Relaxed structures from a DFT study of an O vacancy in amorphous Ga-Zn oxide (Ga:Zn = 5:1)

They can include metastable forms and reference structures, such as a clean host or a free molecule. Learned potentials proposed many of the starting structures, and made any amorphous part.

A periodic cell (Ga60O101Zn12, charge +2), relaxed in r2SCAN:
173
Lattice="12.8299 0 0 0 12.8299 0 0 0 12.8299" pbc="T T T"
O 12.762 9.154 0.007
Ga 5.387 3.551 0.06
O 9.984 4.586 0.081
O 9.537 8.616 0.107
O 11.822 6.626 0.157
O 0.002 4.082 0.365
Ga 5.536 6.862 0.419
O 3.165 3.215 0.506
O 0.29 11.801 0.518
Ga 11.21 8.304 0.661
Ga 0.165 2.308 0.795
O 11.362 1.497 0.926
Ga 8.444 4.008 0.88
O 4.847 5.167 0.859
O 4.207 7.969 0.921
O 3.054 0.337 0.988
Ga 7.218 1.183 1.083
Ga 3.023 5 1.161
Ga 11.483 5.062 1.247
O 5.611 11.204 1.22
Ga 8.944 11.33 1.196
O 8.789 2.215 1.252
O 5.811 2.339 1.383
Ga 11.632 12.531 1.423
Ga 8.412 8.208 1.468
O 2.913 10.193 1.528
O 6.874 7.179 1.623
Ga 3.902 11.733 1.659
Ga 2.956 1.938 1.816
O 1.493 7.88 1.806
Zn 0.931 9.848 1.785
O 7.712 12.55 2.082
O 8.089 9.896 2.18
O 10.45 11.38 2.334
O 1.182 1.999 2.352
O 11.355 8.682 2.446
O 7.837 4.436 2.508
Zn 10.198 2.157 2.596
O 9.173 6.863 2.556
Zn 3.632 8.557 2.64
O 11.036 3.864 2.705
O 2.248 5.137 2.812
Ga 6.703 10.941 2.831
O 12.101 6.085 2.892
Ga 1.071 6.595 3.049
Zn 6.218 3.404 3.091
O 12.049 0.448 3.23
Ga 7.398 6.126 3.155
O 3.76 2.481 3.349
O 0.057 10.479 3.409
Ga 10.638 7.362 3.531
O 4.379 12.323 3.463
O 5.46 9.772 3.725
Ga 11.034 10.191 3.655
O 5.919 5.102 3.941
Ga 0.79 1.054 4.017
O 9.438 1.136 4.135
O 6.365 1.72 4.091
Zn 2.334 3.754 4.177
O 2.807 9.773 4.175
Ga 4.616 1.161 4.305
Ga 11.412 4.734 4.3
O 4.245 7.402 4.367
Ga 7.737 0.603 4.514
O 7.188 11.662 4.538
O 7.324 7.339 4.617
O 10.084 8.86 4.626
Ga 10.934 0.265 4.698
O 1.395 7.154 4.747
Ga 1.24 10.754 4.715
Ga 4.252 10.874 4.656
O 1.788 12.497 4.785
O 10.507 6.208 5.021
O 1.269 2.468 5.085
Ga 4.681 5.739 5.065
Ga 5.814 8.445 5.066
O 10.916 11.37 5.3
O 0.145 4.779 5.409
Ga 2.723 8.34 5.484
O 10.735 3.456 5.601
O 3.523 4.428 5.633
Ga 8.617 8.325 5.607
O 12.189 1.023 5.804
O 4.006 1.419 6.043
Ga 12.593 2.997 6.085
O 7.145 9.321 6.128
O 1.315 9.711 6.212
O 4.211 11.516 6.346
O 7.476 0.433 6.436
Ga 1.12 6.086 6.402
O 4.436 8.927 6.36
Ga 7.252 11.328 6.408
Zn 2.735 12.813 6.575
Ga 4.248 3.103 6.679
Ga 10.95 6.677 6.76
O 6.145 3.287 6.933
O 5.352 6.165 6.866
O 2.575 7.178 6.947
Ga 9.695 3.978 7.073
O 12.618 7.306 7.073
Ga 10.551 11.251 7.132
O 9.486 7.728 7.167
O 8.837 10.725 7.211
O 8.349 5.302 7.426
Ga 7.27 1.871 7.515
Ga 0.265 9.016 7.519
Ga 12.576 0.689 7.624
Ga 6.585 5.006 7.598
Ga 4.61 10.252 7.796
O 1.25 12.477 7.847
O 8.974 2.483 7.865
O 12.541 2.527 7.906
O 1.232 4.913 7.908
O 10.878 5.171 7.867
Ga 4.159 7.238 7.896
O 11.496 9.88 7.964
O 6.37 10.846 8.059
O 10.998 12.754 8.14
Ga 7.76 9.604 8.4
O 3.832 3.372 8.482
Zn 12.432 4.301 8.773
Ga 8.955 6.702 8.789
O 4.582 8.694 8.938
O 7.416 7.824 8.962
O 1.259 9.349 9.023
O 3.517 11.313 9.007
Ga 2.615 4.718 9.072
Zn 9.911 1.262 9.164
O 6.413 1.625 9.191
Ga 1.658 11.166 9.154
O 6.281 4.651 9.422
O 3.418 6.323 9.393
Ga 10.598 9.332 9.52
Ga 5.309 3.08 9.599
O 10.516 7.526 9.618
O 8.9 9.965 9.813
Zn 2.189 7.807 9.976
O 8.798 12.716 10.024
O 8.915 5.404 10.289
Zn 5.881 8.183 10.295
Ga 7.158 0.512 10.522
O 1.893 3.894 10.599
O 11.879 4.726 10.601
Ga 4.101 12.117 10.562
O 3.086 0.788 10.835
O 10.052 2.39 10.771
O 0.982 11.68 10.798
Ga 7.187 5.316 10.93
Zn 11.579 6.726 10.928
O 0.68 6.783 10.919
O 11.115 10.479 10.889
O 5.882 12.076 10.907
Ga 10.17 4.168 11.074
Ga 9.376 11.303 11.132
O 4.634 3.044 11.274
Ga 2.749 2.491 11.52
O 6.217 6.727 11.536
Ga 0.749 4.964 11.655
O 2.372 8.641 11.709
O 5.389 9.391 11.762
Ga 12.644 10.731 11.848
O 7.551 1.18 12.133
O 3.396 11.302 12.072
Ga 1.927 12.673 12.222
O 1.191 1.607 12.271
Ga 6.248 10.874 12.314
Zn 9.704 1.352 12.378
O 7.134 4.144 12.361
O 8.039 10.921 12.395
Ga 3.689 9.456 12.627
Ga 1.253 7.566 12.713
O 2.017 5.84 12.778
O 10.142 12.244 12.754

A periodic cell (Ga60O101Zn12, charge +2), relaxed in HSE06:
173
Lattice="12.8299 0 0 0 12.8299 0 0 0 12.8299" pbc="T T T"
Ga 5.385 3.547 0.056
O 9.976 4.578 0.077
O 9.54 8.629 0.133
O 11.788 6.621 0.157
O 12.812 4.075 0.356
Ga 5.542 6.851 0.42
O 3.167 3.203 0.5
O 0.275 11.819 0.499
Ga 11.215 8.306 0.669
Ga 0.151 2.303 0.785
O 4.836 5.163 0.839
O 11.356 1.488 0.934
Ga 8.436 4.007 0.874
O 4.222 7.963 0.932
O 3.035 0.321 0.996
Ga 7.221 1.187 1.081
Ga 3.017 4.99 1.147
O 8.784 2.22 1.25
Ga 11.475 5.059 1.246
O 5.604 11.21 1.227
Ga 8.94 11.327 1.193
O 5.827 2.351 1.383
Ga 11.629 12.524 1.424
Ga 8.409 8.217 1.48
O 2.935 10.169 1.545
O 6.875 7.18 1.626
Ga 3.892 11.727 1.664
Ga 2.934 1.927 1.802
O 1.434 7.84 1.764
Zn 0.952 9.783 1.808
O 7.707 12.55 2.071
O 8.074 9.906 2.179
O 1.167 1.985 2.335
O 10.451 11.37 2.328
O 7.844 4.451 2.499
O 11.36 8.678 2.451
Zn 10.19 2.163 2.597
O 9.165 6.883 2.571
O 11.025 3.873 2.708
Zn 3.829 8.624 2.672
O 2.246 5.124 2.795
Ga 6.701 10.961 2.83
O 12.099 6.08 2.895
Ga 1.077 6.583 3.038
Zn 6.245 3.408 3.096
O 12.042 0.441 3.231
Ga 7.403 6.134 3.159
O 3.744 2.453 3.333
O 0.066 10.471 3.406
Ga 10.642 7.363 3.53
O 4.374 12.313 3.474
O 5.457 9.769 3.722
Ga 11.044 10.189 3.65
O 5.938 5.106 3.948
Ga 0.781 1.056 4.006
O 9.431 1.125 4.138
O 6.358 1.722 4.097
Zn 2.359 3.745 4.171
O 2.82 9.784 4.184
Ga 4.611 1.157 4.297
Ga 11.41 4.741 4.299
O 4.279 7.406 4.382
Ga 7.73 0.613 4.529
O 7.159 11.679 4.543
O 7.327 7.34 4.629
O 10.088 8.863 4.621
Ga 10.932 0.264 4.697
O 1.421 7.138 4.732
Ga 1.248 10.756 4.707
Ga 4.258 10.875 4.683
O 1.771 12.503 4.786
O 10.51 6.215 5.019
O 1.237 2.485 5.051
Ga 4.705 5.743 5.075
Ga 5.831 8.453 5.088
O 10.913 11.373 5.3
O 0.128 4.79 5.424
Ga 2.732 8.339 5.469
O 10.728 3.467 5.602
O 3.554 4.421 5.619
Ga 8.63 8.32 5.604
O 12.18 1.027 5.803
O 3.998 1.433 6.03
Ga 12.582 3.002 6.076
O 7.169 9.334 6.117
O 1.303 9.702 6.191
O 4.441 8.963 6.338
O 7.475 0.441 6.441
Ga 1.122 6.095 6.395
Ga 7.261 11.334 6.41
O 4.21 11.531 6.362
Zn 2.731 12.823 6.571
Ga 4.26 3.103 6.681
Ga 10.956 6.673 6.756
O 6.151 3.287 6.949
O 5.357 6.161 6.879
O 2.595 7.177 6.925
Ga 9.693 3.982 7.075
O 12.62 7.314 7.057
Ga 10.557 11.254 7.131
O 9.491 7.719 7.16
O 8.842 10.741 7.217
O 8.35 5.302 7.441
Ga 7.274 1.873 7.527
Ga 0.261 9.023 7.507
Ga 12.579 0.695 7.617
Ga 6.589 5.005 7.611
Ga 4.614 10.255 7.799
O 8.976 2.486 7.865
O 12.557 2.53 7.891
O 1.236 4.929 7.907
O 10.877 5.172 7.861
Ga 4.152 7.225 7.904
O 1.25 12.484 7.854
O 11.495 9.883 7.965
O 6.376 10.842 8.048
O 11.006 12.758 8.133
Ga 7.769 9.613 8.398
O 3.841 3.381 8.48
Zn 12.434 4.303 8.761
Ga 8.96 6.713 8.792
O 4.607 8.683 8.913
O 7.433 7.842 8.965
O 1.261 9.355 9.002
O 3.518 11.298 9.025
Ga 2.61 4.713 9.071
Zn 9.909 1.255 9.169
O 6.417 1.631 9.199
Ga 1.659 11.168 9.155
O 6.283 4.65 9.431
O 3.398 6.324 9.387
Ga 10.599 9.342 9.521
Ga 5.31 3.082 9.603
O 10.512 7.538 9.623
O 8.905 9.978 9.807
Zn 2.162 7.805 9.98
O 8.789 12.72 10.037
O 8.917 5.407 10.293
Zn 5.887 8.191 10.301
Ga 7.148 0.51 10.53
O 1.889 3.885 10.594
O 11.874 4.721 10.594
Ga 4.087 12.102 10.582
O 10.057 2.39 10.774
O 0.985 11.665 10.799
O 3.081 0.776 10.851
Ga 7.192 5.319 10.932
Zn 11.562 6.716 10.935
O 0.664 6.776 10.929
O 11.11 10.491 10.884
O 5.868 12.084 10.923
Ga 10.169 4.163 11.076
Ga 9.369 11.304 11.136
O 4.632 3.035 11.273
Ga 2.744 2.483 11.518
O 6.225 6.729 11.54
Ga 0.738 4.952 11.649
O 2.378 8.614 11.717
O 5.378 9.399 11.767
Ga 12.633 10.735 11.851
O 7.543 1.183 12.134
O 3.381 11.291 12.087
Ga 1.911 12.668 12.227
O 1.19 1.607 12.273
Ga 6.24 10.876 12.322
Zn 9.702 1.348 12.378
O 7.127 4.15 12.36
O 8.03 10.921 12.395
Ga 3.681 9.441 12.636
Ga 1.244 7.546 12.704
O 2.006 5.816 12.765
O 12.752 9.157 12.825
O 10.13 12.239 12.756

A periodic cell (Ga60O101Zn12, charge +2), relaxed in r2SCAN:
173
Lattice="12.8299 0 0 0 12.8299 0 0 0 12.8299" pbc="T T T"
Ga 5.425 3.432 0.005
O 9.968 4.568 0.062
O 11.774 6.615 0.137
O 9.533 8.675 0.108
O 12.805 4.071 0.347
Ga 5.538 6.799 0.397
O 3.136 3.168 0.495
O 0.307 11.78 0.533
Ga 11.205 8.302 0.645
Ga 0.208 2.315 0.809
Ga 8.419 3.968 0.823
O 4.874 5.092 0.809
O 4.189 7.882 0.925
O 3.018 0.305 1.01
Ga 7.137 1.149 1.015
O 11.41 1.483 0.975
O 8.768 2.126 1.019
Ga 3.056 4.967 1.123
Ga 11.455 5.055 1.23
O 5.612 11.194 1.201
Ga 8.944 11.349 1.224
O 5.813 2.381 1.475
Ga 8.403 8.212 1.452
O 2.94 10.138 1.533
Ga 11.683 12.502 1.477
O 6.885 7.145 1.593
Ga 3.898 11.703 1.632
Ga 2.973 1.917 1.824
O 1.447 7.838 1.764
Zn 0.946 9.784 1.802
O 7.695 12.576 2.073
O 8.079 9.899 2.177
O 1.195 2.005 2.37
O 11.358 8.672 2.432
O 10.449 11.379 2.354
Zn 10.094 2.166 2.519
O 7.894 4.38 2.487
O 9.185 6.861 2.522
O 10.984 3.843 2.678
Zn 3.763 8.557 2.655
O 2.263 5.106 2.777
Ga 6.68 10.937 2.811
O 12.096 6.049 2.875
Ga 1.079 6.555 3.017
Zn 6.231 3.397 3.109
Ga 7.436 6.093 3.124
O 12.101 0.392 3.248
O 3.738 2.44 3.376
O 0.059 10.453 3.41
O 4.39 12.3 3.448
Ga 10.649 7.345 3.51
O 5.436 9.742 3.693
Ga 11.037 10.172 3.658
O 5.959 5.096 3.929
Ga 0.815 1.045 4.032
O 9.434 1.124 4.065
O 6.359 1.72 4.138
Zn 2.323 3.736 4.158
O 2.801 9.754 4.171
Ga 4.619 1.131 4.314
Ga 11.38 4.702 4.279
O 4.259 7.381 4.352
Ga 7.736 0.589 4.485
O 7.163 11.655 4.51
O 7.339 7.318 4.587
O 10.1 8.838 4.622
Ga 4.239 10.86 4.645
Ga 10.93 0.268 4.673
O 1.399 7.121 4.717
Ga 1.239 10.74 4.716
O 1.798 12.479 4.797
Ga 4.7 5.717 5.043
O 10.485 6.186 4.994
Ga 5.822 8.421 5.049
O 1.265 2.461 5.104
O 10.885 11.376 5.292
O 0.112 4.764 5.394
Ga 2.716 8.317 5.464
O 10.707 3.438 5.596
O 3.531 4.414 5.598
Ga 8.618 8.308 5.588
O 12.164 1.016 5.81
O 4.001 1.388 6.053
Ga 12.573 2.988 6.085
O 7.148 9.324 6.061
O 1.304 9.691 6.207
O 4.194 11.491 6.337
O 7.518 0.407 6.417
Ga 1.108 6.071 6.376
O 4.438 8.897 6.351
Ga 7.25 11.3 6.373
Zn 2.724 12.794 6.595
Ga 4.232 3.084 6.655
Ga 10.94 6.656 6.73
O 5.353 6.152 6.846
O 6.133 3.267 6.895
O 2.564 7.163 6.927
O 12.604 7.296 7.044
Ga 9.673 3.973 7.069
O 9.487 7.716 7.149
Ga 10.536 11.252 7.123
O 8.826 10.709 7.212
O 8.337 5.306 7.405
Ga 7.241 1.844 7.487
Ga 0.245 9.002 7.512
Ga 12.538 0.683 7.634
Ga 6.578 4.978 7.567
Ga 4.598 10.233 7.783
O 8.935 2.487 7.87
O 12.51 2.521 7.907
O 1.219 4.899 7.881
O 10.863 5.166 7.858
Ga 4.152 7.226 7.872
O 1.214 12.467 7.853
O 11.489 9.892 7.965
O 6.357 10.834 8.015
O 10.95 12.756 8.155
Ga 7.755 9.645 8.438
O 3.81 3.36 8.45
Zn 12.424 4.3 8.761
Ga 8.951 6.723 8.771
O 4.57 8.679 8.931
O 7.431 7.868 8.971
O 1.234 9.333 9.022
O 3.493 11.297 8.99
O 6.363 1.592 9.15
Ga 2.599 4.702 9.054
Ga 1.64 11.149 9.15
Zn 9.856 1.275 9.164
O 6.277 4.616 9.384
O 3.405 6.308 9.367
Ga 10.596 9.371 9.534
Ga 5.28 3.057 9.576
O 10.496 7.565 9.627
O 8.907 10.053 9.825
Zn 2.191 7.796 9.96
O 8.77 0.024 10.231
O 8.902 5.415 10.259
Zn 5.865 8.171 10.29
Ga 7.043 0.51 10.556
O 1.841 3.867 10.562
O 11.865 4.745 10.581
Ga 4.112 12.077 10.551
O 5.914 11.874 10.727
O 10.06 2.414 10.768
O 1.009 11.659 10.814
O 3.126 0.767 10.865
Ga 7.166 5.295 10.886
Zn 11.578 6.745 10.911
O 0.677 6.779 10.916
O 11.121 10.522 10.895
Ga 10.157 4.202 11.053
O 4.551 3.149 11.223
Ga 9.383 11.34 11.174
Ga 2.729 2.487 11.502
O 6.205 6.7 11.504
Ga 0.735 4.952 11.64
O 2.388 8.622 11.696
O 5.42 9.316 11.822
Ga 12.656 10.724 11.861
O 6.678 1.293 12.113
O 3.442 11.277 12.09
Ga 1.95 12.663 12.224
O 1.174 1.585 12.253
O 7.136 4.121 12.308
Ga 6.234 10.854 12.284
Zn 9.994 1.368 12.361
O 8.02 11.019 12.422
Ga 3.704 9.403 12.643
Ga 1.267 7.542 12.693
O 2.02 5.804 12.755
O 12.761 9.135 12.812
O 10.167 12.262 12.779

A periodic cell (Ga60O101Zn12, charge +2), relaxed in HSE06:
173
Lattice="12.8299 0 0 0 12.8299 0 0 0 12.8299" pbc="T T T"
Ga 5.431 3.438 0.004
O 9.966 4.565 0.063
O 11.761 6.609 0.142
O 9.537 8.664 0.127
O 12.792 4.058 0.34
Ga 5.541 6.793 0.397
O 3.135 3.157 0.491
O 0.29 11.79 0.521
Ga 11.209 8.297 0.657
Ga 0.199 2.303 0.796
Ga 8.419 3.973 0.826
O 4.858 5.093 0.789
O 4.209 7.891 0.925
O 3.017 0.288 1.005
Ga 7.146 1.16 1.016
O 11.407 1.472 0.978
O 8.772 2.137 1.032
Ga 3.046 4.952 1.113
Ga 11.457 5.048 1.231
O 5.605 11.2 1.205
Ga 8.938 11.348 1.217
O 5.831 2.397 1.471
Ga 8.4 8.218 1.461
O 2.947 10.127 1.536
Ga 11.677 12.496 1.479
O 6.889 7.141 1.591
Ga 3.892 11.694 1.645
Ga 2.955 1.9 1.807
O 1.423 7.813 1.751
Zn 0.954 9.751 1.814
O 7.691 12.574 2.054
O 8.068 9.906 2.172
O 1.185 1.976 2.348
O 10.448 11.367 2.344
O 11.364 8.667 2.439
Zn 10.097 2.169 2.529
O 7.902 4.396 2.487
O 9.175 6.879 2.54
O 10.983 3.85 2.685
Zn 3.841 8.581 2.659
O 2.257 5.093 2.765
Ga 6.682 10.953 2.81
O 12.095 6.046 2.878
Ga 1.081 6.541 3.014
Zn 6.257 3.4 3.115
Ga 7.437 6.102 3.128
O 12.085 0.389 3.25
O 3.724 2.412 3.356
O 0.062 10.451 3.407
Ga 10.649 7.347 3.513
O 4.378 12.29 3.459
O 5.441 9.749 3.693
Ga 11.041 10.172 3.655
O 5.971 5.101 3.934
Ga 0.804 1.043 4.016
O 9.428 1.117 4.074
O 6.352 1.72 4.142
Zn 2.35 3.724 4.153
O 2.805 9.761 4.174
Ga 4.613 1.127 4.308
Ga 11.38 4.71 4.282
O 4.279 7.383 4.358
Ga 7.73 0.603 4.508
O 7.15 11.674 4.512
O 7.337 7.32 4.599
O 10.098 8.842 4.616
Ga 10.927 0.266 4.678
O 1.419 7.106 4.71
Ga 1.242 10.741 4.71
Ga 4.243 10.852 4.664
O 1.776 12.484 4.798
O 10.491 6.193 4.993
O 1.227 2.477 5.064
Ga 4.718 5.723 5.05
Ga 5.833 8.434 5.054
O 10.882 11.376 5.294
O 0.095 4.774 5.414
Ga 2.724 8.315 5.451
O 10.699 3.449 5.598
O 3.561 4.405 5.586
Ga 8.625 8.306 5.586
O 12.152 1.02 5.813
O 3.99 1.403 6.04
O 7.166 9.337 6.048
Ga 12.561 2.99 6.077
O 1.291 9.682 6.189
O 4.441 8.932 6.32
O 4.191 11.503 6.345
O 7.512 0.413 6.425
Ga 1.107 6.08 6.376
Ga 7.259 11.303 6.371
Zn 2.718 12.8 6.588
Ga 4.246 3.085 6.659
Ga 10.945 6.652 6.728
O 6.14 3.268 6.912
O 5.354 6.147 6.859
O 2.582 7.162 6.909
O 12.605 7.303 7.035
Ga 9.671 3.977 7.072
O 9.49 7.706 7.142
Ga 10.541 11.255 7.125
O 8.83 10.72 7.213
O 8.338 5.305 7.421
Ga 7.247 1.847 7.501
Ga 0.241 9.01 7.501
Ga 12.543 0.688 7.629
Ga 6.582 4.978 7.581
Ga 4.603 10.234 7.777
O 8.939 2.487 7.869
O 12.528 2.523 7.894
O 1.224 4.916 7.886
O 10.863 5.167 7.853
Ga 4.144 7.21 7.881
O 1.215 12.473 7.861
O 11.488 9.895 7.967
O 6.363 10.828 8.004
O 10.96 12.758 8.15
Ga 7.765 9.655 8.434
O 3.821 3.372 8.45
Zn 12.424 4.301 8.752
Ga 8.958 6.733 8.775
O 4.597 8.668 8.9
O 7.45 7.884 8.975
O 1.235 9.338 9.003
O 3.494 11.28 8.999
Ga 2.595 4.698 9.057
Zn 9.858 1.27 9.171
O 6.367 1.601 9.156
Ga 1.641 11.15 9.151
O 6.281 4.618 9.396
O 3.385 6.31 9.365
Ga 10.597 9.379 9.537
Ga 5.283 3.063 9.582
O 10.494 7.575 9.632
O 8.914 10.065 9.816
Zn 2.161 7.793 9.966
O 8.761 0.023 10.231
O 8.906 5.419 10.264
Zn 5.871 8.179 10.291
Ga 7.039 0.515 10.559
O 1.846 3.863 10.565
O 11.862 4.739 10.578
Ga 4.1 12.065 10.557
O 10.066 2.413 10.775
O 1.005 11.645 10.814
O 5.9 11.897 10.751
O 3.12 0.757 10.866
Ga 7.175 5.303 10.891
Zn 11.566 6.736 10.917
O 0.665 6.771 10.927
O 11.116 10.525 10.898
Ga 10.157 4.197 11.058
O 4.557 3.129 11.228
Ga 9.375 11.342 11.174
Ga 2.73 2.477 11.5
O 6.213 6.705 11.508
Ga 0.726 4.942 11.638
O 2.391 8.597 11.706
O 5.407 9.334 11.81
Ga 12.646 10.725 11.865
O 6.714 1.308 12.114
O 3.424 11.265 12.087
Ga 1.943 12.654 12.22
O 1.178 1.579 12.252
O 7.136 4.138 12.316
Ga 6.23 10.858 12.291
Zn 9.989 1.369 12.371
O 8.016 11.003 12.417
Ga 3.698 9.399 12.641
Ga 1.259 7.527 12.693
O 2.003 5.787 12.757
O 12.754 9.134 12.811
O 10.149 12.26 12.778

A periodic cell (Ga60O101Zn12, charge +2), relaxed in r2SCAN:
173
Lattice="12.8299 0 0 0 12.8299 0 0 0 12.8299" pbc="T T T"
O 9.517 8.462 0.042
Ga 5.404 3.599 0.051
O 10.049 4.69 0.115
Ga 1.162 7.581 0.069
O 12.739 9.2 0.063
O 12.176 6.649 0.27
O 0.047 4.083 0.356
Ga 5.505 6.885 0.416
O 3.095 3.238 0.484
O 0.284 11.826 0.515
Ga 11.203 8.213 0.566
Ga 0.174 2.305 0.768
O 4.792 5.191 0.833
O 3.083 0.365 0.935
O 11.359 1.521 0.914
Ga 8.493 4.079 0.89
O 4.173 7.99 0.918
Ga 7.22 1.233 1.073
Ga 2.955 5.023 1.106
O 8.797 2.267 1.236
O 5.598 11.205 1.214
Ga 8.918 11.369 1.188
Ga 11.585 5.076 1.282
O 5.791 2.368 1.367
Ga 8.408 8.199 1.447
Ga 11.61 12.55 1.398
O 2.873 10.231 1.519
O 6.847 7.195 1.615
Ga 3.892 11.751 1.638
Ga 2.959 1.951 1.794
Zn 0.893 9.932 1.773
O 1.532 7.919 1.938
O 7.693 12.58 2.057
O 8.082 9.902 2.151
O 1.183 1.962 2.324
O 10.426 11.402 2.32
O 11.268 8.672 2.371
O 7.828 4.451 2.51
Zn 10.207 2.176 2.583
O 9.134 6.857 2.561
Zn 3.519 8.546 2.628
O 11.086 3.859 2.737
O 2.206 5.142 2.782
Ga 6.691 10.941 2.819
O 12.097 6.093 2.947
Zn 6.205 3.421 3.075
Ga 7.365 6.141 3.147
Ga 1.058 6.598 3.129
O 12.038 0.433 3.208
O 3.749 2.498 3.333
O 0.016 10.443 3.423
O 4.338 12.352 3.445
Ga 10.612 7.362 3.502
Ga 10.993 10.171 3.606
O 5.424 9.79 3.705
O 5.885 5.116 3.916
Ga 0.776 1.043 3.995
O 9.432 1.153 4.117
O 6.352 1.74 4.08
Zn 2.328 3.758 4.166
O 2.777 9.762 4.195
Ga 4.605 1.183 4.295
Ga 11.419 4.73 4.343
O 4.19 7.398 4.38
Ga 7.73 0.63 4.508
O 7.169 11.693 4.513
O 7.273 7.353 4.605
O 10.057 8.859 4.6
Ga 4.212 10.893 4.616
Ga 10.91 0.239 4.666
Ga 1.202 10.733 4.723
O 1.337 7.138 4.834
O 1.757 12.476 4.784
O 10.5 6.216 5.008
Ga 5.76 8.457 5.037
O 1.25 2.462 5.056
Ga 4.671 5.74 5.072
O 10.886 11.355 5.292
O 0.159 4.768 5.448
Ga 2.688 8.321 5.521
O 3.516 4.42 5.629
Ga 8.558 8.372 5.567
O 10.755 3.486 5.691
O 12.164 1.01 5.771
O 3.995 1.425 6.037
Ga 12.601 2.98 6.104
O 7.082 9.373 6.056
O 1.277 9.677 6.213
O 4.218 11.498 6.32
O 7.481 0.449 6.431
O 4.407 8.884 6.399
Ga 7.221 11.336 6.386
Ga 1.1 6.045 6.49
Zn 2.744 12.799 6.557
Ga 4.247 3.107 6.691
Ga 10.89 6.741 6.716
O 6.151 3.291 6.933
O 5.355 6.163 6.861
O 2.548 7.157 7.005
O 9.423 7.776 7.114
Ga 10.519 11.218 7.127
Ga 9.746 4.033 7.18
O 12.584 7.273 7.247
O 8.804 10.705 7.188
Ga 12.559 0.558 7.549
Ga 7.291 1.888 7.518
O 8.354 5.324 7.45
Ga 6.587 5.01 7.603
Ga 0.264 9.03 7.563
Ga 4.607 10.263 7.796
O 1.25 12.402 7.801
O 12.623 2.374 7.889
O 8.99 2.511 7.896
O 10.899 5.3 7.921
Ga 4.183 7.28 7.879
O 1.241 4.845 7.971
O 11.49 9.883 7.991
O 6.364 10.862 8.058
O 10.961 12.733 8.124
Ga 7.76 9.636 8.424
O 3.841 3.392 8.492
Ga 8.936 6.74 8.78
O 7.396 7.86 8.96
O 4.557 8.733 8.959
O 1.289 9.353 9.042
O 3.526 11.354 8.991
Ga 2.675 4.798 9.106
Zn 9.915 1.29 9.19
O 6.414 1.631 9.19
Zn 0.083 3.696 9.153
Ga 1.676 11.161 9.161
O 6.296 4.653 9.428
O 3.547 6.344 9.418
Zn 12.04 6.36 9.392
Ga 5.316 3.09 9.606
O 10.513 7.515 9.554
Ga 10.606 9.308 9.57
O 8.914 9.985 9.818
Zn 2.236 7.795 10.027
O 8.802 12.739 10.031
O 8.906 5.431 10.286
Zn 5.857 8.187 10.296
Ga 7.154 0.522 10.525
O 1.806 3.867 10.54
O 11.92 4.608 10.531
O 0.731 6.618 10.492
Ga 4.109 12.133 10.557
O 3.1 0.81 10.823
O 10.044 2.466 10.783
O 0.963 11.7 10.78
Ga 7.191 5.344 10.933
O 11.112 10.48 10.917
O 5.886 12.079 10.919
Ga 10.19 4.269 11.086
Ga 9.379 11.323 11.133
O 4.614 3.098 11.276
Ga 2.728 2.512 11.509
O 6.199 6.742 11.537
Ga 0.649 5.097 11.632
O 2.246 8.608 11.781
O 5.336 9.399 11.757
Ga 12.654 10.734 11.849
O 3.356 11.292 12.034
O 7.543 1.219 12.123
O 1.163 1.601 12.22
Ga 1.925 12.688 12.196
Ga 6.24 10.855 12.315
Zn 9.699 1.403 12.363
O 7.155 4.193 12.384
O 8.038 10.901 12.388
Ga 3.625 9.45 12.615
O 2.008 5.909 12.685
O 10.118 12.282 12.746
